Relaxed crystal structures

Cd2PCl (Pna21), relaxed in r2SCAN+rVV10:
{"group": "Pna2_1", "cell": {"a": 7.552, "b": 8.32, "c": 6.922}, "sites": [["P", "4a", 0.121, 0.1212, 0], ["Cl", "4a", 0.4032, 0.1275, 0.5014], ["Cd", "4a", 0.4322, 0.1524, 0.9011], ["Cd", "4a", 0.0507, 0.0952, 0.3454]]}

TlAgCd2As2S6 (I-42m), relaxed in r2SCAN+rVV10:
{"group": "I-42m", "cell": {"a": 10.176, "c": 11.207}, "sites": [["Tl", "4e", 0, 0, 0.3527], ["Ag", "4d", 0, 0.5, 0.25], ["Cd", "8f", 0.2872, 0, 0], ["As", "8i", 0.2564, 0.2564, 0.2605], ["S", "16j", 0.094, 0.3231, 0.3829], ["S", "8i", 0.1262, 0.1262, 0.1396]]}

TlAgCd2As2Se6 (I-42m), relaxed in r2SCAN+rVV10:
{"group": "I-42m", "cell": {"a": 10.538, "c": 11.7}, "sites": [["Tl", "4e", 0, 0, 0.3545], ["Ag", "4d", 0, 0.5, 0.25], ["Cd", "8f", 0.289, 0, 0], ["As", "8i", 0.2569, 0.2569, 0.2602], ["Se", "16j", 0.0885, 0.3219, 0.3848], ["Se", "8i", 0.1228, 0.1228, 0.1391]]}

CdAsSe2Br (C2/m), relaxed in r2SCAN+rVV10:
{"group": "C2/m", "cell": {"a": 13.329, "b": 3.892, "c": 9.933, "beta": 90.25}, "sites": [["Cd", "2a", 0, 0, 0], ["Cd", "2c", 0, 0, 0.5], ["As", "4i", 0.289, 0, 0.3287], ["Se", "4i", 0.0944, 0, 0.742], ["Se", "4i", 0.3524, 0, 0.5579], ["Br", "4i", 0.3723, 0, 0.9089]]}

Cd4PS2Cl (I-4), relaxed in r2SCAN+rVV10:
{"group": "I-4", "cell": {"a": 5.988, "c": 11.667}, "sites": [["S", "2a", 0, 0, 0], ["P", "2b", 0, 0, 0.5], ["S", "2c", 0, 0.5, 0.25], ["Cl", "2d", 0, 0.5, 0.75], ["Cd", "8g", 0.2372, 0.2733, 0.1133]]}

Cd2Zn2PSe2I (Pc), relaxed in r2SCAN+rVV10:
{"group": "Pn", "cell": {"a": 8.423, "b": 7.335, "c": 6.898, "beta": 89.38}, "sites": [["P", "2a", 0.138, 0.8488, 0.987], ["I", "2a", 0.3659, 0.3469, 0.9896], ["Se", "2a", 0.1158, 0.1875, 0.5153], ["Se", "2a", 0.3861, 0.6852, 0.5139], ["Zn", "2a", 0.0984, 0.1344, 0.8656], ["Zn", "2a", 0.3657, 0.7232, 0.8649], ["Cd", "2a", 0.1541, 0.8671, 0.3452], ["Cd", "2a", 0.3975, 0.3354, 0.4249]]}

CdZnAsI (Pna21), relaxed in r2SCAN+rVV10:
{"group": "Pna2_1", "cell": {"a": 7.49, "b": 8.716, "c": 7.274}, "sites": [["As", "4a", 0.1127, 0.139, 0.987], ["I", "4a", 0.4194, 0.1205, 0.5128], ["Zn", "4a", 0.419, 0.1572, 0.9108], ["Cd", "4a", 0.0472, 0.0798, 0.323]]}

Cd2PI (Pna21), relaxed in r2SCAN:
{"group": "Pna2_1", "cell": {"a": 7.801, "b": 8.979, "c": 7.382}, "sites": [["P", "4a", 0.0968, 0.1259, 0], ["I", "4a", 0.4069, 0.1268, 0.5015], ["Cd", "4a", 0.4032, 0.1643, 0.9252], ["Cd", "4a", 0.0408, 0.0738, 0.3227]]}

Cd2Zn2PSe2Br (Pc), relaxed in r2SCAN+rVV10:
{"group": "Pn", "cell": {"a": 8.37, "b": 7.184, "c": 6.798, "beta": 89.64}, "sites": [["P", "2a", 0.138, 0.8462, 0.987], ["Br", "2a", 0.3622, 0.3446, 0.9864], ["Se", "2a", 0.1131, 0.1916, 0.5155], ["Se", "2a", 0.3848, 0.6804, 0.5133], ["Zn", "2a", 0.104, 0.1406, 0.8707], ["Zn", "2a", 0.3632, 0.7072, 0.8691], ["Cd", "2a", 0.1432, 0.8598, 0.351], ["Cd", "2a", 0.3938, 0.3288, 0.4068]]}

Cd2Zn2PSe2Br (P1), relaxed in r2SCAN+rVV10:
{"group": "P1", "cell": {"a": 5.916, "b": 5.929, "c": 7.17, "alpha": 114.14, "beta": 65.12, "gamma": 89.99}, "sites": [["Cd", "1a", 0.7541, 0.7198, 0.1093], ["Cd", "1a", 0.9427, 0.0244, 0.6683], ["Zn", "1a", 0.242, 0.281, 0.109], ["Zn", "1a", 0.5046, 0.537, 0.6687], ["P", "1a", 0.5846, 0.3924, 0.8888], ["Se", "1a", 0.1386, 0.8925, 0.889], ["Se", "1a", 0.8638, 0.6136, 0.3889], ["Br", "1a", 0.3641, 0.1708, 0.3886]]}

Cd2Zn2PSe2Br (P-3m1), relaxed in r2SCAN+rVV10:
{"group": "P-3m1", "cell": {"a": 4.047, "c": 13.079}, "sites": [["P", "1a", 0, 0, 0], ["Zn", "2d", "1/3", "2/3", 0.0723], ["Se", "2d", "1/3", "2/3", 0.2573], ["Cd", "2d", "1/3", "2/3", 0.6565], ["Br", "1b", 0, 0, 0.5]]}
